Relaxed structures from a DFT study of V on Ru's site at the prismatic ⟨a⟩ edge dislocation in Ru (P63/mmc)

They can include metastable forms and reference structures, such as a clean host or a free molecule. Learned potentials proposed many of the starting structures, and made any amorphous part.

The defect in the dipole's cell (Ru647V), relaxed in PBEsol with the first 422 atoms held:
648
Lattice="36.5623 0 0 1.2785 27.9945 0 0 0 8.4954" pbc="T T T"
Ru 24.765 1.202 0.001
Ru 27.54 1.221 0.001
Ru 21.99 1.262 0.001
Ru 30.333 1.317 0.001
Ru 19.19 1.385 0.001
Ru 33.139 1.44 0.001
Ru 16.396 1.511 0.001
Ru 13.59 1.647 0.001
Ru 35.95 1.571 0.001
Ru 2.203 1.706 0.001
Ru 5.069 1.844 0.001
Ru 10.767 1.772 0.001
Ru 7.897 1.909 0.001
Ru 26.142 3.534 0.001
Ru 20.654 3.629 0.001
Ru 23.401 3.554 0.001
Ru 28.887 3.576 0.001
Ru 17.89 3.741 0.001
Ru 31.65 3.666 0.001
Ru 34.426 3.784 0.001
Ru 0.657 3.914 0.001
Ru 15.121 3.865 0.001
Ru 12.313 3.998 0.001
Ru 3.474 4.056 0.001
Ru 9.509 4.143 0.001
Ru 6.395 4.243 0.001
Ru 22.066 5.915 0.001
Ru 24.777 5.869 0.001
Ru 27.488 5.876 0.001
Ru 30.207 5.932 0.001
Ru 19.352 6 0.001
Ru 32.933 6.026 0.001
Ru 16.627 6.112 0.001
Ru 35.669 6.143 0.001
Ru 13.882 6.231 0.001
Ru 1.887 6.271 0.001
Ru 4.671 6.44 0
Ru 8.126 6.424 0.002
Ru 11.076 6.373 0.001
Ru 20.774 8.295 0.001
Ru 18.115 8.397 0.001
Ru 34.137 8.417 0.001
Ru 15.479 8.521 0.001
Ru 36.764 8.554 0.001
Ru 2.775 8.739 0.001
Ru 12.884 8.674 0.001
Ru 5.314 8.927 0
Ru 10.343 8.872 0.001
Ru 7.816 8.973 0
Ru 16.89 10.828 0.001
Ru 1.378 11.002 0.001
Ru 14.286 10.968 0.001
Ru 11.699 11.111 0
Ru 3.963 11.15 0
Ru 9.12 11.232 0
Ru 6.54 11.268 0
Ru 15.657 13.281 0.001
Ru 2.6 13.446 0.001
Ru 13.059 13.422 0.001
Ru 10.453 13.534 0
Ru 5.211 13.555 0
Ru 7.834 13.588 0
Ru 14.404 15.726 0.001
Ru 3.868 15.844 0.001
Ru 11.784 15.834 0.001
Ru 6.508 15.903 0
Ru 9.151 15.898 0
Ru 15.769 18.034 0.001
Ru 2.503 18.141 0.001
Ru 13.133 18.141 0.001
Ru 5.159 18.216 0.001
Ru 7.822 18.243 0
Ru 10.483 18.217 0.001
Ru 17.189 20.329 0.001
Ru 1.092 20.422 0.001
Ru 14.523 20.439 0.001
Ru 3.776 20.514 0.001
Ru 11.845 20.524 0.001
Ru 6.469 20.566 0.001
Ru 9.158 20.57 0.001
Ru 15.982 22.708 0.001
Ru 2.343 22.786 0.001
Ru 13.249 22.813 0.001
Ru 5.077 22.868 0.001
Ru 7.804 22.904 0.001
Ru 10.526 22.884 0.001
Ru 20.261 24.809 0.001
Ru 17.467 24.945 0.001
Ru 34.643 24.894 0.001
Ru 37.432 25.022 0.001
Ru 3.651 25.136 0.001
Ru 14.694 25.067 0.001
Ru 6.417 25.216 0.001
Ru 9.171 25.229 0.001
Ru 11.925 25.176 0.001
Ru 21.782 27.03 0.001
Ru 33.114 27.098 0.001
Ru 18.981 27.157 0.001
Ru 35.924 27.229 0.001
Ru 16.175 27.292 0.001
Ru 2.173 27.36 0.001
Ru 13.38 27.418 0.001
Ru 4.981 27.483 0.001
Ru 10.567 27.534 0.001
Ru 7.786 27.562 0.001
Ru 26.152 0.435 2.125
Ru 23.372 0.461 2.125
Ru 28.958 0.516 2.125
Ru 20.559 0.578 2.125
Ru 31.766 0.639 2.125
Ru 17.763 0.703 2.125
Ru 14.957 0.839 2.125
Ru 34.579 0.771 2.125
Ru 0.827 0.902 2.125
Ru 3.659 1.037 2.125
Ru 12.157 0.965 2.125
Ru 6.496 1.134 2.125
Ru 9.307 1.102 2.125
Ru 22.014 2.82 2.125
Ru 24.768 2.768 2.125
Ru 27.522 2.782 2.125
Ru 19.245 2.928 2.125
Ru 30.288 2.863 2.125
Ru 16.472 3.05 2.125
Ru 33.07 2.978 2.125
Ru 35.86 3.106 2.125
Ru 2.108 3.243 2.125
Ru 13.678 3.187 2.125
Ru 10.872 3.315 2.124
Ru 4.968 3.399 2.125
Ru 7.934 3.515 2.124
Ru 23.413 5.112 2.125
Ru 26.134 5.093 2.125
Ru 28.861 5.13 2.125
Ru 20.689 5.183 2.125
Ru 31.595 5.213 2.125
Ru 17.957 5.288 2.125
Ru 34.339 5.323 2.125
Ru 0.541 5.446 2.125
Ru 15.217 5.404 2.125
Ru 12.43 5.527 2.125
Ru 3.346 5.568 2.125
Ru 6.318 5.638 2.125
Ru 9.603 5.611 2.124
Ru 22.092 7.472 2.125
Ru 19.414 7.556 2.125
Ru 32.845 7.577 2.125
Ru 16.748 7.666 2.125
Ru 35.508 7.695 2.125
Ru 1.57 7.84 2.125
Ru 14.112 7.795 2.125
Ru 4.108 8.04 2.125
Ru 6.596 8.019 2.122
Ru 11.534 7.96 2.124
Ru 9.025 8.075 2.125
Ru 18.169 9.961 2.125
Ru 15.552 10.085 2.125
Ru 36.681 10.11 2.125
Ru 12.957 10.219 2.124
Ru 2.706 10.267 2.124
Ru 5.28 10.43 2.124
Ru 10.38 10.374 2.124
Ru 7.823 10.495 2.124
Ru 16.926 12.399 2.125
Ru 14.328 12.541 2.125
Ru 1.331 12.571 2.125
Ru 3.927 12.704 2.124
Ru 11.735 12.678 2.124
Ru 6.529 12.803 2.124
Ru 9.135 12.777 2.124
Ru 15.679 14.852 2.125
Ru 2.579 14.997 2.124
Ru 13.073 14.981 2.124
Ru 5.198 15.096 2.124
Ru 7.83 15.126 2.124
Ru 10.457 15.081 2.124
Ru 14.427 17.294 2.125
Ru 3.847 17.399 2.124
Ru 11.796 17.395 2.124
Ru 6.497 17.454 2.124
Ru 9.149 17.451 2.124
Ru 15.822 19.598 2.125
Ru 2.46 19.695 2.125
Ru 13.163 19.7 2.124
Ru 5.136 19.769 2.124
Ru 7.815 19.795 2.124
Ru 10.493 19.772 2.124
Ru 17.312 21.883 2.125
Ru 1.005 21.973 2.125
Ru 14.585 21.995 2.125
Ru 3.73 22.066 2.125
Ru 6.45 22.121 2.124
Ru 9.16 22.127 2.124
Ru 11.872 22.081 2.124
Ru 18.818 24.131 2.125
Ru 36.076 24.216 2.125
Ru 2.289 24.333 2.125
Ru 16.049 24.255 2.125
Ru 5.052 24.422 2.124
Ru 10.537 24.442 2.125
Ru 13.284 24.367 2.125
Ru 7.796 24.463 2.124
Ru 20.35 26.348 2.125
Ru 34.553 26.429 2.125
Ru 17.544 26.485 2.125
Ru 14.748 26.611 2.125
Ru 37.363 26.559 2.125
Ru 3.606 26.682 2.125
Ru 11.949 26.733 2.125
Ru 6.4 26.777 2.125
Ru 9.174 26.795 2.124
Ru 24.765 1.202 4.249
Ru 27.54 1.221 4.249
Ru 21.99 1.262 4.249
Ru 30.333 1.317 4.249
Ru 19.19 1.385 4.249
Ru 33.139 1.44 4.249
Ru 16.396 1.511 4.249
Ru 13.59 1.647 4.249
Ru 35.95 1.571 4.249
Ru 2.203 1.706 4.249
Ru 5.069 1.844 4.248
Ru 10.767 1.772 4.249
Ru 7.897 1.909 4.248
Ru 26.142 3.534 4.249
Ru 20.654 3.629 4.249
Ru 23.401 3.554 4.249
Ru 28.887 3.576 4.249
Ru 17.89 3.741 4.249
Ru 31.65 3.666 4.249
Ru 34.426 3.784 4.249
Ru 0.657 3.914 4.249
Ru 15.121 3.864 4.249
Ru 12.313 3.998 4.249
Ru 3.474 4.056 4.248
Ru 9.509 4.143 4.249
Ru 6.395 4.243 4.249
Ru 22.066 5.915 4.249
Ru 24.777 5.869 4.249
Ru 27.488 5.876 4.249
Ru 30.207 5.932 4.249
Ru 19.352 6 4.249
Ru 32.933 6.026 4.249
Ru 16.627 6.112 4.249
Ru 35.669 6.143 4.249
Ru 13.882 6.231 4.248
Ru 1.887 6.271 4.248
Ru 4.671 6.439 4.248
Ru 8.126 6.424 4.25
Ru 11.076 6.373 4.249
Ru 20.774 8.295 4.249
Ru 18.115 8.397 4.249
Ru 34.137 8.417 4.249
Ru 15.479 8.521 4.249
Ru 36.764 8.554 4.249
Ru 2.775 8.739 4.248
Ru 12.884 8.674 4.248
Ru 5.314 8.927 4.248
Ru 10.343 8.872 4.249
Ru 7.816 8.973 4.247
Ru 16.89 10.828 4.249
Ru 1.378 11.002 4.248
Ru 14.286 10.968 4.249
Ru 11.699 11.111 4.248
Ru 3.963 11.15 4.248
Ru 9.12 11.232 4.248
Ru 6.54 11.268 4.248
Ru 15.657 13.281 4.249
Ru 2.6 13.446 4.248
Ru 13.059 13.422 4.248
Ru 10.453 13.534 4.248
Ru 5.211 13.555 4.248
Ru 7.834 13.588 4.248
Ru 14.404 15.726 4.248
Ru 3.868 15.844 4.248
Ru 11.784 15.834 4.248
Ru 6.508 15.903 4.248
Ru 9.151 15.898 4.248
Ru 15.769 18.034 4.249
Ru 2.503 18.141 4.248
Ru 13.133 18.141 4.248
Ru 5.159 18.216 4.248
Ru 7.822 18.243 4.248
Ru 10.483 18.217 4.248
Ru 17.189 20.329 4.249
Ru 1.092 20.422 4.249
Ru 14.523 20.439 4.248
Ru 3.776 20.514 4.248
Ru 11.845 20.524 4.248
Ru 6.469 20.566 4.248
Ru 9.158 20.57 4.248
Ru 15.982 22.708 4.249
Ru 2.343 22.786 4.249
Ru 13.249 22.813 4.248
Ru 5.077 22.868 4.248
Ru 7.804 22.904 4.248
Ru 10.526 22.884 4.248
Ru 20.261 24.809 4.249
Ru 17.467 24.945 4.249
Ru 34.643 24.894 4.249
Ru 37.432 25.022 4.249
Ru 3.651 25.136 4.249
Ru 14.694 25.067 4.249
Ru 6.417 25.216 4.248
Ru 9.171 25.229 4.248
Ru 11.925 25.176 4.248
Ru 21.782 27.03 4.249
Ru 33.114 27.098 4.249
Ru 18.981 27.157 4.249
Ru 35.924 27.229 4.249
Ru 16.175 27.292 4.249
Ru 2.173 27.36 4.249
Ru 13.38 27.418 4.249
Ru 4.981 27.483 4.249
Ru 10.567 27.534 4.248
Ru 7.786 27.562 4.248
Ru 26.152 0.435 6.373
Ru 23.372 0.461 6.373
Ru 28.958 0.516 6.373
Ru 20.559 0.578 6.373
Ru 31.766 0.639 6.373
Ru 17.763 0.703 6.373
Ru 14.957 0.839 6.372
Ru 34.579 0.771 6.373
Ru 0.827 0.902 6.372
Ru 3.659 1.037 6.372
Ru 12.157 0.965 6.373
Ru 6.496 1.134 6.372
Ru 9.307 1.102 6.372
Ru 22.014 2.82 6.373
Ru 24.768 2.768 6.373
Ru 27.522 2.782 6.373
Ru 19.245 2.928 6.373
Ru 30.288 2.863 6.373
Ru 16.472 3.05 6.373
Ru 33.07 2.978 6.373
Ru 35.86 3.106 6.372
Ru 2.108 3.243 6.372
Ru 13.678 3.187 6.373
Ru 10.872 3.315 6.372
Ru 4.968 3.399 6.372
Ru 7.934 3.515 6.372
Ru 23.413 5.112 6.373
Ru 26.134 5.093 6.373
Ru 28.861 5.13 6.373
Ru 20.689 5.183 6.373
Ru 31.595 5.213 6.373
Ru 17.957 5.288 6.373
Ru 34.339 5.323 6.372
Ru 0.541 5.446 6.372
Ru 15.217 5.404 6.373
Ru 12.43 5.527 6.373
Ru 3.346 5.568 6.373
Ru 6.318 5.638 6.373
Ru 9.602 5.611 6.372
Ru 22.092 7.472 6.373
Ru 19.414 7.556 6.373
Ru 32.845 7.577 6.372
Ru 16.748 7.666 6.373
Ru 35.508 7.695 6.373
Ru 1.57 7.84 6.373
Ru 14.112 7.795 6.372
Ru 4.108 8.04 6.372
Ru 6.596 8.019 6.37
Ru 11.534 7.96 6.372
Ru 9.025 8.075 6.372
Ru 18.169 9.961 6.373
Ru 15.552 10.085 6.372
Ru 36.681 10.11 6.372
Ru 12.957 10.219 6.372
Ru 2.706 10.267 6.372
Ru 5.28 10.43 6.371
Ru 10.38 10.374 6.372
Ru 7.823 10.495 6.371
Ru 16.926 12.399 6.372
Ru 14.328 12.541 6.372
Ru 1.331 12.571 6.372
Ru 3.927 12.704 6.372
Ru 11.735 12.678 6.372
Ru 6.529 12.803 6.371
Ru 9.135 12.777 6.371
Ru 15.679 14.852 6.372
Ru 2.579 14.997 6.372
Ru 13.073 14.981 6.372
Ru 5.198 15.096 6.371
Ru 7.83 15.126 6.372
Ru 10.457 15.081 6.371
Ru 14.427 17.294 6.372
Ru 3.847 17.399 6.372
Ru 11.796 17.395 6.372
Ru 6.497 17.454 6.372
Ru 9.149 17.451 6.372
Ru 15.822 19.598 6.372
Ru 2.46 19.695 6.372
Ru 13.163 19.7 6.372
Ru 5.136 19.769 6.372
Ru 7.815 19.795 6.372
Ru 10.493 19.772 6.372
Ru 17.312 21.883 6.372
Ru 1.005 21.973 6.372
Ru 14.585 21.995 6.372
Ru 3.73 22.066 6.372
Ru 6.45 22.121 6.372
Ru 9.16 22.127 6.372
Ru 11.872 22.081 6.372
Ru 18.818 24.131 6.372
Ru 36.076 24.216 6.373
Ru 2.289 24.333 6.372
Ru 16.049 24.255 6.372
Ru 5.052 24.422 6.372
Ru 10.537 24.442 6.372
Ru 13.284 24.367 6.372
Ru 7.796 24.463 6.372
Ru 20.35 26.348 6.372
Ru 34.553 26.429 6.373
Ru 17.544 26.485 6.372
Ru 14.748 26.611 6.372
Ru 37.363 26.559 6.372
Ru 3.606 26.682 6.372
Ru 11.949 26.733 6.372
Ru 6.4 26.777 6.372
Ru 9.174 26.795 6.372
Ru 23.445 8.226 0.002
Ru 26.122 8.201 0.001
Ru 28.802 8.229 0.001
Ru 31.477 8.306 0.002
Ru 24.788 10.545 0.001
Ru 27.44 10.546 0.001
Ru 22.143 10.602 0.001
Ru 30.089 10.6 0.001
Ru 19.509 10.702 0.001
Ru 32.725 10.705 0.001
Ru 35.343 10.842 0.001
Ru 23.48 12.915 0.002
Ru 26.107 12.872 0.002
Ru 28.738 12.904 0.003
Ru 20.864 13.016 0.002
Ru 31.356 13.002 0.002
Ru 18.257 13.143 0.001
Ru 33.964 13.141 0.001
Ru 36.562 13.297 0.001
Ru 24.806 15.222 0.002
Ru 27.408 15.205 0.005
Ru 22.202 15.319 0.002
Ru 30.006 15.297 0.002
Ru 32.605 15.429 0.001
Ru 19.61 15.454 0
Ru 17.011 15.596 0.001
Ru 35.199 15.591 0
Ru 1.245 15.732 0.001
Ru 26.12 17.499 0.008
Ru 23.559 17.623 0.004
Ru 28.651 17.566 0.004
Ru 31.228 17.733 0.005
Ru 20.981 17.775 0.001
Ru 18.387 17.909 0.002
Ru 33.816 17.889 0.001
Ru 36.428 18.024 0.002
Ru 24.912 19.924 0.011
Ru 22.404 20.034 0.001
Ru 29.828 19.959 0.006
Ru 19.825 20.2 0.001
Ru 32.365 20.159 0.001
Ru 34.991 20.304 0.001
Ru 24.339 22.386 0.002
Ru 27.625 22.356 0.003
Ru 30.593 22.43 0.001
Ru 21.509 22.468 0.001
Ru 18.722 22.591 0.001
Ru 33.398 22.553 0.001
Ru 36.162 22.676 0.001
Ru 26.009 24.481 0.001
Ru 28.97 24.599 0.001
Ru 23.068 24.68 0.002
Ru 31.831 24.755 0.002
Ru 24.632 26.893 0.001
Ru 27.443 26.863 0.001
Ru 30.281 26.961 0.002
Ru 24.78 7.427 2.125
Ru 27.47 7.431 2.125
Ru 30.161 7.485 2.125
Ru 23.455 9.783 2.125
Ru 26.115 9.754 2.125
Ru 28.778 9.781 2.125
Ru 20.804 9.854 2.125
Ru 31.431 9.862 2.125
Ru 34.069 9.974 2.125
Ru 24.787 12.098 2.125
Ru 27.43 12.096 2.125
Ru 22.152 12.162 2.125
Ru 30.067 12.155 2.125
Ru 19.534 12.27 2.125
Ru 32.691 12.267 2.125
Ru 35.298 12.409 2.125
Ru 26.101 14.42 2.125
Ru 23.485 14.463 2.125
Ru 28.727 14.457 2.126
Ru 20.877 14.573 2.125
Ru 31.335 14.554 2.125
Ru 18.28 14.714 2.125
Ru 33.937 14.703 2.125
Ru 36.534 14.86 2.125
V 27.396 16.718 2.125
Ru 24.834 16.754 2.125
Ru 29.955 16.84 2.126
Ru 22.242 16.883 2.125
Ru 19.656 17.027 2.125
Ru 32.555 16.996 2.125
Ru 17.047 17.167 2.125
Ru 35.15 17.157 2.125
Ru 1.212 17.294 2.125
Ru 26.134 19.02 2.126
Ru 23.595 19.122 2.125
Ru 28.609 19.068 2.125
Ru 21.055 19.321 2.125
Ru 31.16 19.26 2.125
Ru 33.733 19.446 2.125
Ru 18.459 19.473 2.125
Ru 36.361 19.582 2.125
Ru 22.864 21.621 2.125
Ru 25.824 21.576 2.123
Ru 29.264 21.56 2.125
Ru 32.053 21.728 2.125
Ru 20.057 21.764 2.125
Ru 34.832 21.856 2.125
Ru 27.546 23.755 2.125
Ru 24.433 23.853 2.125
Ru 30.462 23.941 2.125
Ru 21.627 23.996 2.125
Ru 33.282 24.085 2.125
Ru 26.043 26.087 2.125
Ru 23.172 26.223 2.125
Ru 28.871 26.155 2.125
Ru 31.737 26.293 2.125
Ru 23.445 8.226 4.249
Ru 26.122 8.201 4.249
Ru 28.801 8.229 4.249
Ru 31.477 8.306 4.248
Ru 24.788 10.545 4.249
Ru 27.44 10.546 4.249
Ru 22.142 10.602 4.25
Ru 30.089 10.6 4.249
Ru 19.509 10.702 4.249
Ru 32.725 10.705 4.25
Ru 35.343 10.842 4.248
Ru 23.48 12.915 4.249
Ru 26.107 12.872 4.248
Ru 28.738 12.903 4.248
Ru 20.864 13.016 4.249
Ru 31.356 13.002 4.249
Ru 18.257 13.143 4.249
Ru 33.964 13.141 4.249
Ru 36.562 13.297 4.249
Ru 24.806 15.222 4.249
Ru 27.407 15.205 4.246
Ru 22.202 15.319 4.249
Ru 30.006 15.297 4.248
Ru 32.605 15.429 4.249
Ru 19.61 15.454 4.25
Ru 17.011 15.596 4.248
Ru 35.199 15.591 4.25
Ru 1.246 15.732 4.248
Ru 26.12 17.499 4.244
Ru 23.559 17.622 4.246
Ru 28.651 17.565 4.246
Ru 31.228 17.733 4.246
Ru 20.981 17.776 4.249
Ru 18.387 17.909 4.248
Ru 33.816 17.889 4.249
Ru 36.428 18.024 4.248
Ru 24.912 19.924 4.24
Ru 22.404 20.034 4.25
Ru 29.828 19.959 4.243
Ru 19.826 20.2 4.249
Ru 32.366 20.159 4.249
Ru 34.991 20.304 4.249
Ru 24.341 22.386 4.249
Ru 27.624 22.356 4.247
Ru 30.594 22.43 4.248
Ru 21.509 22.468 4.249
Ru 18.722 22.591 4.249
Ru 33.398 22.553 4.249
Ru 36.162 22.676 4.249
Ru 28.97 24.598 4.249
Ru 23.068 24.68 4.249
Ru 31.831 24.755 4.248
Ru 24.632 26.893 4.249
Ru 27.443 26.863 4.249
Ru 30.281 26.961 4.249
Ru 27.341 19.967 4.262
Ru 26.009 24.481 4.25
Ru 24.779 7.427 6.373
Ru 27.47 7.431 6.373
Ru 30.161 7.485 6.373
Ru 23.454 9.78 6.373
Ru 26.115 9.756 6.373
Ru 28.778 9.783 6.373
Ru 20.804 9.854 6.373
Ru 31.432 9.859 6.373
Ru 34.069 9.974 6.373
Ru 24.786 12.099 6.373
Ru 27.43 12.097 6.373
Ru 22.153 12.163 6.373
Ru 30.068 12.155 6.373
Ru 19.533 12.269 6.373
Ru 32.69 12.268 6.373
Ru 35.298 12.409 6.372
Ru 26.099 14.413 6.373
Ru 28.731 14.448 6.373
Ru 23.484 14.461 6.373
Ru 20.878 14.574 6.373
Ru 31.337 14.552 6.373
Ru 18.279 14.714 6.373
Ru 33.936 14.703 6.373
Ru 36.535 14.859 6.373
Ru 27.395 16.733 6.373
Ru 24.817 16.757 6.373
Ru 29.974 16.842 6.373
Ru 22.239 16.885 6.373
Ru 19.652 17.027 6.373
Ru 32.558 16.997 6.373
Ru 17.047 17.167 6.373
Ru 35.155 17.157 6.373
Ru 1.212 17.295 6.372
Ru 26.118 19.025 6.373
Ru 23.597 19.123 6.373
Ru 28.624 19.071 6.373
Ru 21.054 19.319 6.373
Ru 31.16 19.259 6.373
Ru 33.734 19.444 6.373
Ru 18.459 19.473 6.373
Ru 36.362 19.582 6.373
Ru 22.864 21.62 6.372
Ru 25.824 21.576 6.374
Ru 29.264 21.558 6.373
Ru 32.051 21.727 6.373
Ru 20.057 21.764 6.373
Ru 34.831 21.856 6.373
Ru 27.548 23.754 6.372
Ru 24.432 23.85 6.372
Ru 30.465 23.942 6.373
Ru 21.627 23.996 6.372
Ru 33.282 24.086 6.373
Ru 26.042 26.087 6.373
Ru 23.173 26.223 6.373
Ru 28.872 26.154 6.373
Ru 31.736 26.292 6.373
Ru 27.34 19.967 8.486
